Relaxed structures from a DFT study of these cases:
- Pt on Si's site in CoSi (P213)
- Pt on Co's site in CoSi (P213)

They can include metastable forms and reference structures, such as a clean host or a free molecule. Learned potentials proposed many of the starting structures, and made any amorphous part.

A periodic cell (Co107PtSi108), relaxed in r2SCAN:
216
Lattice="13.1487 0 0 0 13.1487 0 0 0 13.1487" pbc="T T T"
Pt 0.641 0.641 0.641
Co 5.039 0.637 0.635
Co 9.391 0.642 0.636
Co 0.635 5.039 0.637
Co 5.027 5.027 0.64
Co 9.403 5.024 0.638
Co 0.636 9.391 0.642
Co 5.025 9.404 0.638
Co 9.4 9.4 0.638
Si 5.898 2.884 0.684
Si 10.268 2.887 0.679
Si 1.561 2.975 0.687
Si 1.508 7.259 0.687
Si 5.893 7.261 0.685
Si 10.27 7.259 0.685
Si 1.54 11.538 0.725
Si 5.894 11.639 0.685
Si 10.263 11.639 0.682
Si 7.259 0.687 1.508
Si 11.538 0.725 1.54
Si 2.888 5.086 1.517
Si 7.262 5.071 1.506
Si 11.638 5.073 1.507
Si 2.891 9.433 1.512
Si 7.259 9.45 1.507
Si 11.635 9.442 1.507
Si 2.975 0.687 1.561
Co 3.759 2.848 1.557
Co 8.127 2.833 1.552
Co 12.51 2.855 1.567
Co 3.75 7.216 1.553
Co 8.127 7.213 1.553
Co 12.507 7.213 1.555
Co 3.751 11.591 1.557
Co 8.124 11.594 1.553
Co 12.49 11.573 1.552
Co 5.939 3.748 2.833
Co 10.314 3.746 2.832
Co 1.557 3.759 2.848
Co 1.552 8.127 2.833
Co 5.937 8.127 2.831
Co 10.315 8.124 2.832
Co 5.937 12.51 2.832
Co 10.309 12.5 2.84
Si 5.086 1.517 2.888
Si 9.433 1.512 2.891
Si 0.684 5.898 2.884
Si 5.073 5.893 2.88
Si 9.449 5.89 2.878
Si 0.679 10.268 2.887
Si 5.072 10.269 2.88
Si 9.447 10.266 2.877
Co 1.567 12.51 2.855
Si 0.687 1.561 2.975
Co 7.216 1.553 3.75
Si 3.705 3.705 3.705
Si 8.08 3.702 3.7
Si 12.454 3.714 3.708
Co 2.833 5.939 3.748
Co 7.214 5.936 3.746
Co 11.593 5.938 3.746
Si 3.7 8.08 3.702
Si 8.08 8.08 3.698
Si 12.461 8.081 3.7
Co 2.832 10.314 3.746
Co 7.212 10.317 3.746
Co 11.591 10.314 3.748
Si 3.708 12.454 3.714
Si 8.078 12.46 3.701
Si 12.462 12.458 3.699
Co 2.848 1.557 3.759
Co 11.591 1.557 3.751
Co 0.637 0.635 5.039
Co 5.027 0.64 5.027
Co 9.404 0.638 5.025
Co 0.64 5.027 5.027
Co 5.025 5.025 5.025
Co 9.404 5.023 5.023
Co 0.638 9.403 5.024
Co 5.023 9.404 5.023
Co 9.403 9.402 5.022
Si 1.517 2.888 5.086
Si 5.893 2.88 5.073
Si 10.269 2.88 5.072
Si 1.506 7.262 5.071
Si 5.891 7.261 5.07
Si 10.27 7.26 5.07
Si 1.507 11.638 5.073
Si 5.892 11.641 5.072
Si 10.27 11.639 5.072
Si 2.884 0.684 5.898
Si 7.261 0.685 5.893
Si 11.639 0.685 5.894
Co 3.748 2.833 5.939
Co 8.127 2.831 5.937
Co 12.51 2.832 5.937
Si 2.88 5.073 5.893
Si 7.261 5.07 5.891
Si 11.641 5.072 5.892
Co 3.746 7.214 5.936
Co 8.127 7.213 5.936
Co 12.509 7.213 5.936
Si 2.878 9.449 5.89
Si 7.259 9.45 5.889
Si 11.641 9.449 5.889
Co 3.746 11.593 5.938
Co 8.126 11.594 5.936
Co 12.508 11.594 5.936
Co 1.553 3.75 7.216
Co 5.936 3.746 7.214
Co 10.317 3.746 7.212
Co 1.553 8.127 7.213
Co 5.936 8.127 7.213
Co 10.317 8.126 7.212
Co 1.555 12.507 7.213
Co 5.936 12.509 7.213
Co 10.314 12.508 7.211
Si 0.687 1.508 7.259
Si 5.071 1.506 7.262
Si 9.45 1.507 7.259
Si 0.685 5.893 7.261
Si 5.07 5.891 7.261
Si 9.45 5.889 7.259
Si 0.685 10.27 7.259
Si 5.07 10.27 7.26
Si 9.448 10.268 7.257
Co 2.833 1.552 8.127
Co 7.213 1.553 8.127
Co 11.594 1.553 8.124
Si 3.702 3.7 8.08
Si 8.08 3.698 8.08
Si 12.46 3.701 8.078
Co 2.831 5.937 8.127
Co 7.213 5.936 8.127
Co 11.594 5.936 8.126
Si 3.698 8.08 8.08
Si 8.079 8.079 8.079
Si 12.462 8.079 8.078
Co 2.832 10.315 8.124
Co 7.212 10.317 8.126
Co 11.593 10.314 8.122
Si 3.7 12.461 8.081
Si 8.078 12.462 8.079
Si 12.459 12.461 8.073
Co 0.642 0.636 9.391
Co 5.024 0.638 9.403
Co 9.4 0.638 9.4
Si 1.512 2.891 9.433
Si 5.89 2.878 9.449
Si 10.266 2.877 9.447
Co 0.638 5.025 9.404
Co 5.023 5.023 9.404
Co 9.402 5.022 9.403
Si 1.507 7.259 9.45
Si 5.889 7.259 9.45
Si 10.268 7.257 9.448
Co 0.638 9.4 9.4
Co 5.022 9.403 9.402
Co 9.401 9.401 9.401
Si 1.507 11.635 9.442
Si 5.889 11.641 9.449
Si 10.262 11.638 9.439
Si 2.887 0.679 10.268
Si 7.259 0.685 10.27
Si 11.639 0.682 10.263
Co 3.746 2.832 10.314
Co 8.124 2.832 10.315
Co 12.5 2.84 10.309
Si 2.88 5.072 10.269
Si 7.26 5.07 10.27
Si 11.639 5.072 10.27
Co 3.746 7.212 10.317
Co 8.126 7.212 10.317
Co 12.508 7.211 10.314
Si 2.877 9.447 10.266
Si 7.257 9.448 10.268
Si 11.638 9.439 10.262
Co 3.748 11.591 10.314
Co 8.122 11.593 10.314
Co 12.504 11.58 10.294
Si 0.725 1.54 11.538
Si 5.073 1.507 11.638
Si 9.442 1.507 11.635
Co 5.938 3.746 11.593
Co 10.314 3.748 11.591
Co 1.557 3.751 11.591
Si 0.685 5.894 11.639
Si 5.072 5.892 11.641
Si 9.449 5.889 11.641
Co 1.553 8.124 11.594
Co 5.936 8.126 11.594
Co 10.314 8.122 11.593
Si 0.682 10.263 11.639
Si 5.072 10.27 11.639
Si 9.439 10.262 11.638
Co 1.552 12.49 11.573
Co 5.936 12.508 11.594
Co 10.294 12.504 11.58
Si 12.4 12.4 12.4
Co 2.855 1.567 12.51
Co 7.213 1.555 12.507
Co 11.573 1.552 12.49
Si 3.714 3.708 12.454
Si 8.081 3.7 12.461
Si 12.458 3.699 12.462
Co 2.832 5.937 12.51
Co 7.213 5.936 12.509
Co 11.594 5.936 12.508
Si 3.701 8.078 12.46
Si 8.079 8.078 12.462
Si 12.461 8.073 12.459
Co 2.84 10.309 12.5
Co 7.211 10.314 12.508
Co 11.58 10.294 12.504
Si 3.699 12.462 12.458
Si 8.073 12.459 12.461

A periodic cell (Co108PtSi107, net moment 3 μB), relaxed in r2SCAN:
216
Lattice="13.1487 0 0 0 13.1487 0 0 0 13.1487" pbc="T T T"
Co 0.616 0.616 0.616
Co 5.016 0.625 0.617
Co 9.39 0.639 0.633
Co 0.617 5.016 0.625
Co 5.024 5.015 0.638
Co 9.405 5.022 0.632
Co 0.633 9.39 0.639
Co 5.018 9.392 0.642
Co 9.402 9.407 0.639
Si 1.481 2.861 0.65
Si 5.888 2.864 0.668
Si 10.269 2.878 0.675
Si 1.504 7.239 0.688
Si 5.888 7.251 0.698
Si 10.274 7.263 0.683
Si 1.495 11.627 0.674
Si 5.886 11.643 0.692
Si 10.264 11.641 0.683
Co 3.712 2.763 1.377
Si 2.861 0.65 1.481
Si 7.239 0.688 1.504
Si 11.627 0.674 1.495
Co 12.479 2.812 1.52
Si 7.282 5.105 1.492
Si 11.636 5.068 1.5
Si 2.88 9.449 1.505
Si 7.258 9.455 1.51
Si 11.639 9.451 1.506
Co 3.743 11.58 1.547
Co 12.501 11.589 1.547
Co 8.139 2.807 1.557
Si 2.889 5 1.572
Co 3.75 7.186 1.58
Co 8.135 7.228 1.554
Co 12.503 7.216 1.552
Co 8.12 11.6 1.557
Co 1.377 3.712 2.763
Co 6.082 3.757 2.761
Co 10.316 3.75 2.828
Co 1.557 8.139 2.807
Co 5.939 8.132 2.829
Co 10.318 8.136 2.828
Co 1.52 12.479 2.812
Co 5.922 12.535 2.835
Co 10.307 12.511 2.827
Si 0.65 1.481 2.861
Si 9.449 1.505 2.88
Si 5 1.572 2.889
Si 5.048 5.825 2.928
Si 0.668 5.888 2.864
Si 9.454 5.896 2.88
Si 0.675 10.269 2.878
Si 5.073 10.276 2.878
Si 9.445 10.276 2.878
Co 2.763 1.377 3.712
Co 11.58 1.547 3.743
Co 7.186 1.58 3.75
Pt 3.701 3.701 3.701
Si 8.112 3.703 3.716
Si 12.441 3.693 3.696
Co 11.59 5.944 3.745
Co 7.237 5.957 3.745
Si 3.716 8.112 3.703
Si 8.081 8.091 3.701
Si 12.458 8.083 3.698
Co 7.211 10.327 3.747
Co 11.587 10.319 3.746
Si 3.696 12.441 3.693
Si 8.066 12.474 3.697
Si 12.448 12.457 3.694
Co 2.761 6.082 3.757
Co 2.828 10.316 3.75
Co 0.625 0.617 5.016
Co 5.015 0.638 5.024
Co 9.392 0.642 5.018
Si 1.572 2.889 5
Si 5.825 2.928 5.048
Co 0.638 5.024 5.015
Co 9.417 5.03 5.034
Co 0.632 9.405 5.022
Co 5.034 9.417 5.03
Co 9.405 9.412 5.023
Si 10.276 2.878 5.073
Co 5.147 5.147 5.147
Si 1.492 7.282 5.105
Si 5.913 7.285 5.089
Si 10.277 7.27 5.071
Si 1.5 11.636 5.068
Si 10.266 11.648 5.068
Si 5.888 11.651 5.07
Si 2.928 5.048 5.825
Si 2.864 0.668 5.888
Si 7.251 0.698 5.888
Si 11.643 0.692 5.886
Co 8.132 2.829 5.939
Co 12.535 2.835 5.922
Si 7.285 5.089 5.913
Si 11.651 5.07 5.888
Co 8.151 7.232 5.948
Co 12.506 7.218 5.942
Si 2.88 9.454 5.896
Si 7.267 9.462 5.895
Si 11.64 9.456 5.891
Co 3.745 11.59 5.944
Co 8.128 11.604 5.939
Co 12.505 11.594 5.938
Co 3.745 7.237 5.957
Co 3.757 2.761 6.082
Si 0.688 1.504 7.239
Co 1.58 3.75 7.186
Co 5.957 3.745 7.237
Co 10.327 3.747 7.211
Co 1.554 8.135 7.228
Co 10.326 8.136 7.219
Co 5.948 8.151 7.232
Co 1.552 12.503 7.216
Co 5.942 12.506 7.218
Co 10.32 12.516 7.21
Si 5.105 1.492 7.282
Si 9.455 1.51 7.258
Si 0.698 5.888 7.251
Si 5.089 5.913 7.285
Si 9.462 5.895 7.267
Si 0.683 10.274 7.263
Si 5.071 10.277 7.27
Si 9.453 10.278 7.262
Co 2.807 1.557 8.139
Co 7.228 1.554 8.135
Co 11.6 1.557 8.12
Si 3.703 3.716 8.112
Si 8.091 3.701 8.081
Si 12.474 3.697 8.066
Co 2.829 5.939 8.132
Co 11.604 5.939 8.128
Si 3.701 8.081 8.091
Si 8.089 8.089 8.089
Si 12.466 8.081 8.086
Co 2.828 10.318 8.136
Co 7.219 10.326 8.136
Co 11.596 10.321 8.13
Si 3.698 12.458 8.083
Si 8.086 12.466 8.081
Si 12.46 12.464 8.076
Co 7.232 5.948 8.151
Co 0.639 0.633 9.39
Co 5.022 0.632 9.405
Co 9.407 0.639 9.402
Si 1.505 2.88 9.449
Si 10.276 2.878 9.445
Co 0.642 5.018 9.392
Co 5.03 5.034 9.417
Co 9.412 5.023 9.405
Co 0.639 9.402 9.407
Co 5.023 9.405 9.412
Co 9.408 9.408 9.408
Si 5.896 2.88 9.454
Si 1.51 7.258 9.455
Si 5.895 7.267 9.462
Si 10.278 7.262 9.453
Si 1.506 11.639 9.451
Si 5.891 11.64 9.456
Si 10.272 11.644 9.451
Si 2.878 0.675 10.269
Si 7.263 0.683 10.274
Si 11.641 0.683 10.264
Co 3.75 2.828 10.316
Co 8.136 2.828 10.318
Co 12.511 2.827 10.307
Si 2.878 5.073 10.276
Si 7.27 5.071 10.277
Si 11.648 5.068 10.266
Co 3.747 7.211 10.327
Co 8.136 7.219 10.326
Co 12.516 7.21 10.32
Si 2.878 9.445 10.276
Si 7.262 9.453 10.278
Si 11.644 9.451 10.272
Co 3.746 11.587 10.319
Co 8.13 11.596 10.321
Co 12.51 11.594 10.314
Si 0.674 1.495 11.627
Si 5.068 1.5 11.636
Si 9.451 1.506 11.639
Co 1.547 3.743 11.58
Co 5.944 3.745 11.59
Co 10.319 3.746 11.587
Si 0.692 5.886 11.643
Si 9.456 5.891 11.64
Co 1.557 8.12 11.6
Co 5.939 8.128 11.604
Co 10.321 8.13 11.596
Si 0.683 10.264 11.641
Si 5.068 10.266 11.648
Si 9.451 10.272 11.644
Co 1.547 12.501 11.589
Co 5.938 12.505 11.594
Co 10.314 12.51 11.594
Si 5.07 5.888 11.651
Si 3.693 3.696 12.441
Si 12.457 3.694 12.448
Co 2.812 1.52 12.479
Co 11.589 1.547 12.501
Co 7.216 1.552 12.503
Si 8.083 3.698 12.458
Co 2.835 5.922 12.535
Co 7.218 5.942 12.506
Co 11.594 5.938 12.505
Si 3.697 8.066 12.474
Si 8.081 8.086 12.466
Si 12.464 8.076 12.46
Co 2.827 10.307 12.511
Co 7.21 10.32 12.516
Co 11.594 10.314 12.51
Si 3.694 12.448 12.457
Si 8.076 12.46 12.464
Si 12.453 12.453 12.453
